Relaxed structures: amorphous As34Ge11.5Se54.5

A learned potential made each cell by melting and quenching, and set its density. DFT then relaxed only the atoms.

A cell of the glass (As28Ge9Se44), relaxed in r2SCAN-D3:
81
Lattice="13.5676 0 0 0 13.5676 0 0 0 13.5676" pbc="T T T"
As 5.675 12.675 0.086
As 1.109 7.96 0.321
Se 0.699 12.491 0.335
Se 13.276 3.372 0.406
Se 7.813 2.476 0.569
Se 3.438 7.415 0.585
As 5.611 1.496 0.825
Se 10.927 13.459 0.948
As 1.876 4.127 1.118
Se 12.276 5.421 1.087
Se 6.623 9.475 1.292
Se 3.829 12.191 1.539
As 7.311 11.764 1.757
As 13.082 0.351 1.984
Se 2.506 2.011 2.172
Se 0.762 9.001 2.468
As 12.105 8.012 2.633
Se 4.968 4.479 2.901
Se 10.447 9.734 3.003
Se 6.063 1.058 3.197
Ge 11.78 4.876 3.369
As 5.427 12.205 3.416
Se 9.583 4.058 3.665
Se 12.507 12.436 3.82
As 4.031 2.574 3.924
Se 12.846 2.899 4.174
As 6.533 5.321 4.578
Se 7.404 9.044 4.638
Se 12.227 6.8 4.694
As 9.232 12.355 4.871
As 10.641 2.454 5.128
Se 1.585 10.75 5.164
As 9.605 9.842 5.252
Se 7.102 12.745 5.791
Se 6.869 3.271 5.853
Se 4.971 6.534 5.949
As 0.259 12.623 5.862
Ge 6.771 7.924 6.625
As 4.655 10.488 6.613
Se 3.596 0.768 6.793
As 11.266 3.956 7.016
Se 12.124 11.305 7.016
As 10.424 13.019 6.978
Se 8.681 6.569 7.149
Se 1.508 3.736 7.205
As 2.335 9.727 7.234
As 13.101 2.321 7.6
Ge 7.766 4.46 7.745
Ge 4.036 12.388 8.072
Se 5.947 9.364 8.318
As 8.597 11.899 8.259
As 3.071 2.489 8.461
Se 9.591 3.177 8.59
Se 1.893 11.543 8.751
As 7.368 0.369 9.024
Se 6.167 4.96 9.399
Se 10.521 9.064 9.605
Se 5.437 12.741 9.948
As 1.503 1.121 9.984
Se 13.145 2.55 9.98
Se 2.874 7.064 10.238
As 0.843 8.323 10.237
Ge 9.903 11.259 10.266
As 5.768 3.041 10.826
Se 11.874 12.53 10.772
Se 8.428 0.648 11.171
Se 12.847 6.67 11.226
Se 6.377 7.611 11.554
Ge 11.139 8.225 11.707
As 8.075 2.956 11.823
Se 3.489 10.4 11.889
Ge 4.112 8.154 11.995
Se 2.485 1.591 12.117
As 1.205 9.882 12.221
Se 8.418 11.151 12.166
As 2.543 3.981 12.264
Se 4.906 4.428 12.555
Se 9.416 7.141 12.921
Ge 7.817 8.963 12.869
Ge 12.134 12.044 13.036
Se 11.687 9.727 13.479

A cell of the glass (As26Ge9Se42), relaxed in r2SCAN-D3:
77
Lattice="13.3425 0 0 0 13.3425 0 0 0 13.3425" pbc="T T T"
Se 10.895 9.201 0.497
Ge 1.691 0.658 0.597
Se 11.026 5.322 0.722
Ge 9.599 7.214 0.662
Se 6.678 4.88 0.848
Se 3.784 12.603 0.941
As 10.307 12.415 1.085
Se 4.223 8.878 1.185
As 6.42 2.506 1.295
Se 12.612 11.795 1.513
Se 10.635 1.357 1.76
As 2.807 10.684 1.974
As 12.821 5.677 2.288
As 0.118 8.094 2.462
Se 8.533 7.686 2.746
Ge 10.147 9.424 2.76
Ge 12.5 0.391 2.897
Se 1.16 1.536 2.982
Se 4.703 2.777 2.991
As 2.972 5.854 3.124
Se 9.266 11.574 3.155
Se 8.268 3.872 3.917
Se 4.141 10.674 4.034
Se 5.193 6.441 4.07
Se 12.014 8.993 4.19
As 1.741 7.692 4.299
Ge 5.982 4.214 4.426
As 3.833 12.992 4.393
As 11.709 5.789 4.467
Se 1.961 4.315 4.681
Se 11.542 3.376 4.787
Se 11.809 13.017 5.08
As 6.971 8.959 5.583
As 0.539 5.989 5.702
As 9.489 3.679 6.011
Se 1.998 12.622 6.098
As 0.138 0.945 6.192
Se 5.318 13.171 6.366
Se 9.022 9.935 6.463
Se 5.43 3.762 6.706
Se 9.203 1.45 6.819
As 7.587 6.848 6.814
As 4.058 5.741 7.045
Se 5.193 9.288 7.209
As 3.402 0.859 7.395
Se 11.06 6.888 7.651
As 9.126 8.26 8.206
Se 12.835 13.262 8.263
As 5.679 7.209 8.387
Se 1.58 8.041 8.566
As 7.782 2.088 8.687
Se 2.849 4.388 8.733
As 8.262 4.523 8.995
Ge 12.635 7.641 9.265
Se 3.17 13.178 9.537
Se 7.104 11.744 9.735
As 0.992 0.902 9.911
Ge 1.988 6.171 10.007
Se 11.867 9.744 10.066
Se 6.213 4.453 10.294
As 9.567 1.712 10.398
As 0.785 10.551 10.421
Se 4.54 9.672 10.659
Se 13.109 5.849 10.762
As 9.778 4.092 11.02
As 5.43 11.749 11.532
Se 0.194 12.662 11.514
As 8.65 11.937 11.592
Se 3.472 6.378 11.842
Ge 7.705 4.914 12.07
Se 8.239 7.254 12.067
Se 8.298 0.927 12.259
Ge 3.258 8.681 12.366
Se 1.009 9.382 12.528
Se 5.08 1.875 12.725
Se 2.907 2.652 13.069
Se 7.095 11.031 13.164

A cell of the glass (As26Ge9Se42), relaxed in r2SCAN-D3:
77
Lattice="13.3425 0 0 0 13.3425 0 0 0 13.3425" pbc="T T T"
Se 9.01 0.151 0.067
As 4.947 1.007 0.169
As 7.076 8.461 0.163
Se 5.499 12.035 0.63
Se 8.985 9.922 0.65
Se 8.158 6.482 0.953
Se 1.08 3.28 1.348
Se 13.256 9.453 1.37
Ge 12.293 4.295 1.465
Se 10.718 2.565 1.617
As 0.26 13.28 1.656
As 2.37 5.226 1.831
As 11.965 11.372 1.78
As 7.447 12.798 1.818
Se 6.486 1.678 1.915
Se 2.352 12.253 2.22
As 6.704 6.306 2.886
Ge 1.555 10.135 2.945
Se 3.987 3.989 3.085
Se 3.449 8.706 3.124
As 12.101 5.687 3.499
Se 1.053 6.286 3.643
As 6.517 9.589 3.687
Ge 11.304 1.961 3.857
Se 7.636 4.221 3.883
As 13.177 0.389 4.069
As 11.918 11.569 4.297
Se 9.204 0.979 4.482
As 2.327 3.372 4.758
Se 7.685 7.516 4.751
Se 7.939 11.103 4.903
As 4.451 9.846 4.995
Se 0.436 10.25 5.027
Se 11.858 3.936 5.112
Se 3.194 1.313 5.647
As 5.352 6.277 5.745
As 8.57 5.071 5.841
Se 3.271 4.622 6.715
Ge 9.332 0.524 6.816
Se 4.422 8.234 6.783
As 4.606 2.612 7.14
As 7.228 10.896 7.163
Se 6.713 5.352 7.437
Se 10.838 12.112 7.387
Se 10.075 8.476 7.508
Se 7.221 13.236 7.709
Se 9.963 2.518 7.947
Se 0.171 2.226 8.053
Se 1.794 12.196 8.137
As 9.329 10.564 8.503
Se 12.626 5.731 9.14
As 11.626 1.37 9.261
As 3.593 2.244 9.42
Ge 10.828 7.296 9.44
As 1.549 0.88 9.469
Se 2.312 8.683 9.684
Se 4.683 0.242 10.035
As 12.035 10.607 10.015
Ge 1.196 10.85 10.019
Se 9.308 5.725 10.386
Se 5.584 6.65 10.481
Se 5.826 10.281 10.716
Se 6.35 3.451 10.894
Ge 11.438 4.817 11.024
As 7.218 8.28 10.998
Se 2.676 4.948 11.218
Se 11.514 8.658 11.267
Se 11.583 2.533 11.41
As 6.439 1.151 11.493
Ge 3.673 9.643 11.48
As 1.704 6.957 11.765
Se 11.509 12.05 11.85
Se 2.289 11.494 12.03
As 9.126 11.487 12.144
Ge 5.057 5.061 12.349
Se 11.955 5.925 13.119
Se 3.417 8.006 13.164

A cell of the glass (As28Ge9Se44), relaxed in r2SCAN-D3:
81
Lattice="13.5676 0 0 0 13.5676 0 0 0 13.5676" pbc="T T T"
Se 13.009 3.34 0.018
Se 10.855 11.672 0.035
As 4.622 10.762 0.319
As 1.679 3.861 0.534
As 12.289 9.813 0.484
Se 11.522 6.176 0.896
Se 6.881 8.126 0.853
As 10.365 8.293 0.936
Se 2.379 11.12 1.155
As 2.58 13.538 1.263
As 0.056 7.155 1.512
Se 4.657 6.357 2.1
Ge 9.83 12.193 2.119
As 6.258 0.115 2.218
Se 0.404 0.411 2.201
Se 7.606 3.847 2.232
Se 7.505 11.675 2.278
Se 10.256 0.924 2.446
As 1.416 5.36 2.523
As 12.811 10.423 2.859
Ge 8.036 1.627 2.983
As 3.427 8.259 3.33
Se 13.202 8.173 3.667
Se 10.553 10.598 3.702
Se 3.686 3.082 3.836
Se 5.545 9.339 3.812
Se 13.502 4.154 3.95
Ge 4.418 5.334 4.189
Se 9.994 5.453 4.377
Ge 7.939 4.264 4.553
Se 2.362 10.54 4.717
As 4.69 11.347 4.901
As 1.624 2.774 5.06
Se 7.871 2.006 5.318
Se 2.995 6.877 5.291
Se 6.325 5.636 5.576
Se 7.733 10.507 5.965
Se 9.971 6.899 6.194
Se 3.316 0.262 6.809
As 6.189 8.832 6.817
Se 11.781 11.93 6.829
Se 2.024 4.144 7.023
As 2.336 10.094 7.107
As 1.369 12.395 7.209
As 4.733 10.802 7.334
As 4.243 3.344 7.449
Se 11.809 3.549 7.481
Ge 11.529 5.909 7.7
Se 0.043 7.07 7.718
As 10.803 10.009 7.952
Se 8.191 4.249 8.312
As 8.453 10.843 8.281
Se 9.457 0.62 8.564
As 3.639 1.448 8.878
Ge 10.017 2.892 8.909
Se 7.502 8.737 8.922
Ge 11.522 13.046 8.926
Se 5.999 1.064 9.349
Se 4.667 4.722 9.396
Se 13.317 0.824 9.727
As 1.368 12.626 9.671
Ge 6.558 3.349 9.824
Se 10.959 6.524 9.897
As 13.321 7.086 10.12
As 11.334 10.948 10.226
Se 0.135 10.684 10.43
Se 1.042 5.046 10.525
Se 10.773 3.128 11.151
As 7.143 3.974 12.11
Se 8.369 0.332 12.225
As 6.047 7.875 12.219
Se 9.659 8.312 12.206
Se 3.936 9.089 12.331
Se 4.83 12.576 12.259
Se 2.074 5.707 12.514
Se 1.839 0.61 12.632
As 7.712 9.624 12.723
As 9.11 2.56 12.758
Se 5.354 2.715 13.038
Ge 6.305 0.535 13.35
As 13.18 0.947 13.509

A cell of the glass (As26Ge9Se43), relaxed in r2SCAN-D3:
78
Lattice="13.4053 0 0 0 13.4053 0 0 0 13.4053" pbc="T T T"
Se 5.757 0.583 0.053
Se 12.566 2.601 0.446
Ge 3.895 10.032 0.437
As 0.444 10.86 0.408
Se 2.337 4.783 0.592
Se 2.561 11.977 0.688
Ge 4.082 2.423 0.824
Se 8.96 2.618 0.771
Se 2.523 8.125 0.854
Se 5.825 6.733 0.971
As 8.875 0.335 1.625
Se 5.895 10.549 1.61
Ge 0.993 3.202 1.858
Se 12.631 12.253 1.963
Ge 4.2 5.309 2.118
As 10.901 2.924 2.157
Se 12.421 8.546 2.389
Se 2.219 1.372 2.454
As 5.167 12.707 2.493
Se 9.875 5.987 2.681
Se 5.409 3.454 2.775
Se 7.216 0.211 3.359
Se 10.4 0.869 3.42
As 7.298 7.852 3.57
Se 0.018 4.466 3.677
As 12.222 10.613 3.66
Se 9.749 10.804 3.709
Se 3.375 6.562 3.997
As 11.431 7.189 4.083
Se 9.144 4.785 4.576
As 9.424 8.694 4.644
Se 5.572 8.843 4.922
Ge 1.973 4.962 4.996
As 7.032 5.9 5.047
Se 4.714 12.338 5.141
Se 1.533 12.524 5.645
As 6.521 10.931 5.691
Se 2.931 2.99 5.833
As 0.707 2.179 6.178
As 2.407 10.382 6.331
As 12.773 11.98 6.618
Se 0.986 6.028 6.852
Se 9.203 8.9 6.99
As 9.232 13.306 6.982
Ge 7.616 7.087 7.191
As 12.932 4.148 7.328
Se 0.206 9.85 7.304
As 11.127 1.352 7.634
Se 7.981 1.846 7.634
Ge 5.744 10.308 7.999
As 1.314 1.325 8.433
Se 8.607 5.364 8.507
Se 5.815 7.931 8.489
Se 3.457 10.836 8.452
As 12.738 13.283 8.75
Se 10.657 10.541 9.222
Ge 8.966 12.254 9.217
As 9.627 2.284 9.38
Se 0.259 3.265 9.471
As 10.047 6.828 9.789
Se 6.784 11.495 9.814
Se 5.278 1.269 9.86
As 3.88 3.14 10.468
Se 9.346 0.461 10.909
Se 8.3 7.859 11.123
Se 10.757 5.187 11.397
Se 12.749 8.313 11.38
Ge 11.595 10.409 11.395
Se 4.378 9.421 11.612
As 4.282 13.351 11.623
Se 2.5 1.642 11.84
Se 13.262 12.047 11.791
As 2.996 7.465 12.002
Se 5.512 3.961 12.06
As 5.33 6.397 12.087
As 11.559 6.872 12.884
As 9.378 8.157 13.206
Se 10.084 10.429 13.199

A cell of the glass (As28Ge9Se44), relaxed in r2SCAN-D3:
81
Lattice="13.5676 0 0 0 13.5676 0 0 0 13.5676" pbc="T T T"
Se 8.422 7.263 0.209
Se 10.811 2.117 0.511
Se 0.055 8.743 0.572
Se 1.529 1.75 0.66
Ge 2.238 9.675 0.772
As 1.498 4.249 0.873
Se 3.914 8.041 0.916
Se 7.991 10.752 0.882
As 11.368 11.902 1.7
Se 7.145 2.328 2.109
Ge 11.854 0.727 2.16
As 9.001 12.477 2.194
Ge 9.466 2.756 2.382
Se 2.558 11.352 2.377
Se 13.302 4.531 2.474
Se 3.18 4.699 2.495
Se 0.6 1.03 2.661
Se 9.809 5.075 2.779
As 7.614 5.734 3.533
Se 5.69 12.755 3.545
As 8.573 8.045 3.829
Se 10.568 1.487 4.05
Se 6.36 8.981 3.995
As 1.369 5.194 4.111
As 6.964 1.142 4.211
Se 13.285 9.245 4.203
Ge 1.759 10.386 4.385
Se 9.259 11.472 4.386
Se 3.235 1.489 4.653
Ge 6.96 11.165 4.815
As 5.234 2.624 5.245
Ge 1.758 3.175 5.549
As 3.748 7.092 5.498
Se 1.489 12.323 5.731
As 8.423 5.119 5.83
Se 3.264 9.417 5.946
Se 9.185 7.403 6.112
Se 12.76 5.508 6.224
Se 13.558 1.766 6.407
As 13.223 8.981 6.603
Se 11.541 12.102 6.749
As 10.862 9.804 6.798
As 4.82 13.015 6.923
As 5.708 7.411 7.051
Se 6.501 5.137 7.245
Se 6.636 11.396 7.155
Se 5.88 1.582 7.35
Se 2.974 4.069 7.441
As 0.157 11.338 7.447
Ge 12.606 3.633 7.479
As 2.35 6.435 7.477
Se 10.4 3.3 8.301
Se 4.164 7.197 8.884
Se 3.746 12.594 9.038
Se 10.956 9.416 9.219
As 10.06 7.197 9.388
Se 11.956 0.14 9.699
Se 0.432 3.821 9.656
As 1.51 1.565 9.763
Se 7.749 7.822 10.045
As 10.604 2.038 10.301
Se 6.924 1.25 10.527
Ge 4.763 0.316 10.788
As 8.312 11.558 10.901
Se 3.344 2.243 11.165
Se 6.138 10.556 11.291
Se 1.873 6.909 11.428
Se 11.395 6.904 11.386
As 13.437 0.846 11.54
As 12.506 3.172 11.508
Se 8.646 4.35 11.846
As 0.558 8.937 11.773
Ge 7.341 6.338 11.86
As 4.037 7.788 12.078
Se 5.133 5.625 12.226
Se 2.284 10.641 12.163
As 7.638 13.42 12.412
As 9.604 10.313 12.664
As 5.371 12.366 12.684
Se 11.124 12.185 12.897
As 10.182 5.709 13.135
